Relaxed surfaces of HfScMgN3 (C2/m)

Miller indices refer to the conventional cell with roughly a = 5.5 Å, b = 9.5 Å, c = 5.5 Å, beta = 109.5°. A slab's termination, or an adsorbate's site, needn't be the most stable one. Unless it was free, the lattice is the bulk crystal's, which may come from another functional.

A (131) slab (10 Hf, 10 Mg, 30 N and 10 Sc atoms), relaxed in r2SCAN:
60
Lattice="7.0717 0 0 2.8349 8.5459 0 0 0 24.0304" pbc="T T F"
N 3.847 1.105 7.533
N 2.449 3.866 7.527
Mg 5.978 0.349 7.609
Hf 1.802 1.781 7.636
N 6.772 2.55 7.582
Sc 4.586 3.183 7.586
Hf 7.485 4.653 7.622
N 5.364 5.307 7.599
Mg 3.174 6.051 7.588
N 8.101 6.717 7.588
Sc 6.06 7.514 7.552
N 3.951 8.258 7.612
N 1.739 1.743 9.733
N 7.412 4.657 9.704
N 5.98 7.434 9.739
Hf 3.896 8.169 9.745
Mg 3.905 1.054 9.769
Sc 6.703 2.48 9.767
N 4.635 3.248 9.775
Mg 2.473 3.921 9.796
Hf 5.281 5.353 9.761
N 3.232 6.1 9.82
Sc 8.131 6.788 9.771
N 6.041 0.325 9.851
Hf 6.003 0.353 12.025
N 3.916 1.111 12.043
Sc 1.763 1.778 12.015
N 6.682 2.445 11.988
Hf 4.596 3.203 12.005
N 2.499 3.873 12.042
Mg 7.436 4.621 12.004
N 5.276 5.29 11.98
Sc 3.181 6.051 12.015
Mg 5.998 7.481 12.026
N 3.863 8.229 11.988
N 8.157 6.812 12.051
N 4.557 3.231 14.179
N 3.129 6.002 14.21
Mg 3.889 8.181 14.234
N 5.963 0.308 14.255
Sc 3.896 1.076 14.264
N 1.787 1.813 14.298
Mg 6.694 2.502 14.262
Hf 2.466 3.933 14.285
N 7.453 4.668 14.292
Sc 5.302 5.314 14.259
Hf 8.152 6.749 14.269
N 6.021 7.445 14.327
Sc 6.013 0.373 16.445
N 3.826 1.006 16.449
Hf 1.724 1.775 16.395
Mg 4.62 3.207 16.422
N 2.41 3.844 16.418
N 5.333 5.385 16.442
Mg 3.188 6.051 16.442
N 8.07 6.795 16.432
Hf 5.949 7.449 16.409
N 6.751 2.452 16.498
Sc 7.374 4.588 16.479
N 3.913 8.236 16.503

A (10-1) slab (10 Hf, 10 Mg, 30 N and 10 Sc atoms), relaxed in r2SCAN:
60
Lattice="6.3146 0 0 0 9.5127 0 0 0 24.1183" pbc="T T F"
N 4.78 3.18 7.537
N 4.78 6.333 7.537
N 1.496 0 7.573
N 4.807 0 7.623
Mg 3.177 1.568 7.622
Hf 6.287 1.598 7.628
N 1.549 3.165 7.642
Sc 3.234 4.756 7.591
Sc 6.288 4.756 7.604
N 1.549 6.348 7.642
Mg 3.177 7.944 7.622
Hf 6.287 7.915 7.628
N 0.035 1.593 9.712
N 0.035 7.92 9.712
Sc 1.609 0 9.778
Sc 4.731 0 9.814
Hf 1.608 3.165 9.788
Mg 4.756 3.194 9.802
N 0.077 4.756 9.826
N 3.123 4.756 9.77
Hf 1.608 6.348 9.788
Mg 4.756 6.319 9.802
N 3.141 1.582 9.882
N 3.141 7.931 9.882
N 4.719 0 12.036
N 1.629 3.171 12.002
N 1.629 6.341 12.002
N 1.642 0 12.082
Mg 0.023 1.564 12.059
Hf 3.18 1.601 12.059
N 4.732 3.171 12.116
Sc 0.023 4.756 12.059
Sc 3.18 4.756 12.059
N 4.732 6.341 12.116
Mg 0.023 7.948 12.059
Hf 3.18 7.912 12.059
N 3.22 1.582 14.236
N 3.22 7.931 14.236
Sc 1.63 0 14.304
Sc 4.752 0 14.341
Mg 1.605 3.194 14.317
Hf 4.753 3.165 14.33
N 3.238 4.756 14.349
N 6.284 4.756 14.293
Mg 1.605 6.319 14.317
Hf 4.753 6.348 14.33
N 0.011 1.593 14.406
N 0.011 7.92 14.406
N 1.554 0 16.495
N 4.865 0 16.545
Hf 0.074 1.598 16.49
Mg 3.183 1.568 16.496
N 4.812 3.165 16.476
Sc 0.073 4.756 16.514
Sc 3.127 4.756 16.528
N 4.812 6.348 16.476
Hf 0.074 7.915 16.49
Mg 3.183 7.944 16.496
N 1.581 3.18 16.582
N 1.581 6.333 16.582
